Relaxed structures: In0.8125Ga0.1875As0.4375P0.5625/InP on GaP0.25Sb0.75(110)

Each layer is strained to the substrate's lattice, and an alloy is one quasirandom cell.

Bulk In0.8125Ga0.1875As0.4375P0.5625, strained in its (110) plane (7 As, 3 Ga, 13 In and 9 P atoms), relaxed in r2SCAN+rVV10:
32
Lattice="8.4018 0 0 0 11.882 0 0 0 8.2804" pbc="T T T"
As 6.286 4.391 0.925
In 4.266 0.016 0.963
P 2.117 4.549 1.017
In 4.225 6.019 1.019
In 8.384 5.972 0.972
As 6.284 10.204 1.025
As 2.117 10.41 1.01
In 8.339 11.849 1.01
As 0.009 1.477 3.131
As 4.195 1.475 3.127
In 2.104 3.063 3.11
P 4.304 7.478 3.131
As 8.301 7.48 3.128
In 6.302 2.999 3.155
In 2.15 8.904 3.152
Ga 6.248 8.875 3.16
P 2.115 4.545 5.192
In 8.349 5.915 5.241
In 4.254 5.962 5.2
P 6.285 10.21 5.19
P 2.116 10.403 5.204
In 4.249 11.809 5.238
In 8.355 11.761 5.199
P 6.284 4.399 5.287
P 4.304 1.567 7.213
As 8.301 1.569 7.216
In 2.149 3.009 7.238
Ga 6.248 2.962 7.189
P 4.297 7.509 7.226
P 8.302 7.511 7.222
Ga 6.296 8.845 7.195
In 2.1 8.856 7.203

A superlattice of the two layers (14 As, 6 Ga, 58 In and 50 P atoms), relaxed in r2SCAN:
128
Lattice="8.4018 0 0 0 11.882 0 0 0 33.1001" pbc="T T T"
In 4.221 0.016 0.998
In 8.376 0 1.003
P 2.113 4.514 1.049
As 6.296 4.474 1.041
In 0.024 5.99 1.005
As 2.105 10.371 1.007
In 4.186 6.025 1.053
As 6.29 10.294 1.179
As 0.011 1.494 3.142
As 4.19 1.494 3.155
In 6.301 3.015 3.216
In 2.101 3.076 3.162
P 4.301 7.502 3.16
As 8.304 7.503 3.16
In 2.147 8.921 3.188
Ga 6.25 8.899 3.237
P 2.114 4.57 5.231
In 4.254 5.984 5.231
P 2.117 10.425 5.236
In 8.355 11.779 5.218
P 6.283 4.417 5.344
In 8.347 5.935 5.274
P 6.285 10.226 5.255
In 4.252 11.83 5.271
As 8.301 1.586 7.241
Ga 6.247 2.981 7.241
In 2.099 8.879 7.241
Ga 6.297 8.861 7.247
P 4.304 1.585 7.25
In 2.15 3.027 7.27
P 4.297 7.529 7.261
P 8.302 7.529 7.26
In 4.266 0.037 9.284
As 6.287 4.408 9.258
P 2.117 4.566 9.325
In 4.224 6.035 9.332
In 8.385 5.99 9.291
As 6.285 10.227 9.342
As 2.116 10.429 9.335
In 8.34 11.872 9.323
As 0.009 1.497 11.449
As 4.194 1.497 11.449
In 2.102 3.088 11.419
P 4.306 7.499 11.441
As 8.301 7.499 11.448
In 6.301 3.021 11.493
In 2.15 8.924 11.482
Ga 6.249 8.893 11.462
P 2.116 4.577 13.494
In 4.256 5.999 13.52
P 6.284 10.221 13.481
P 2.117 10.413 13.546
In 8.352 11.773 13.513
P 6.283 4.425 13.625
In 8.348 5.95 13.574
In 4.254 11.826 13.557
P 4.309 1.574 15.539
As 8.296 1.578 15.53
In 2.148 2.996 15.499
Ga 6.249 2.994 15.535
Ga 6.298 8.893 15.499
P 4.305 7.534 15.561
P 8.295 7.535 15.573
In 2.1 8.894 15.574
P 6.296 10.311 17.44
P 6.29 4.38 17.48
P 2.104 4.499 17.561
In 4.239 5.929 17.561
In 8.358 5.917 17.558
P 2.11 10.434 17.596
In 8.364 11.837 17.595
In 4.244 11.868 17.556
P 4.205 1.472 19.63
P 8.397 1.472 19.645
In 2.1 2.95 19.607
In 6.3 2.941 19.601
P 4.206 7.412 19.637
P 8.397 7.411 19.63
In 2.103 8.885 19.628
In 6.299 8.884 19.581
P 2.1 4.438 21.69
P 6.302 4.443 21.672
In 0 5.913 21.695
In 4.201 5.91 21.699
P 2.099 10.382 21.698
P 6.302 10.383 21.663
In 0 11.856 21.708
In 4.2 11.853 21.695
In 6.301 2.945 23.745
In 6.301 8.886 23.745
P -0.001 1.475 23.77
P 4.202 1.473 23.76
In 2.101 2.944 23.764
P -0.001 7.415 23.759
P 4.202 7.413 23.763
In 2.101 8.881 23.759
P 2.101 4.446 25.835
P 6.301 4.445 25.814
In 4.203 5.917 25.833
In 8.4 5.916 25.825
P 2.101 10.386 25.82
P 6.301 10.378 25.827
In 4.203 11.853 25.825
In 8.4 11.851 25.831
P 4.203 1.472 27.89
P 8.4 1.473 27.894
In 2.101 2.938 27.9
In 6.301 2.941 27.878
P 4.203 7.415 27.904
P 8.401 7.417 27.892
In 2.101 8.884 27.881
In 6.301 8.891 27.912
P 6.303 4.44 29.944
In 0.002 5.901 29.947
P 2.1 10.397 29.935
P 2.099 4.432 29.976
In 4.2 5.898 29.962
P 6.303 10.393 29.996
In 0.003 11.865 29.967
In 4.199 11.86 29.962
P 0.005 1.488 32.033
P 4.197 1.489 32.023
In 6.301 2.936 32.005
P 0.006 7.413 31.996
P 4.196 7.411 32.015
In 2.102 8.868 31.969
In 2.103 2.978 32.083
In 6.3 8.86 32.051
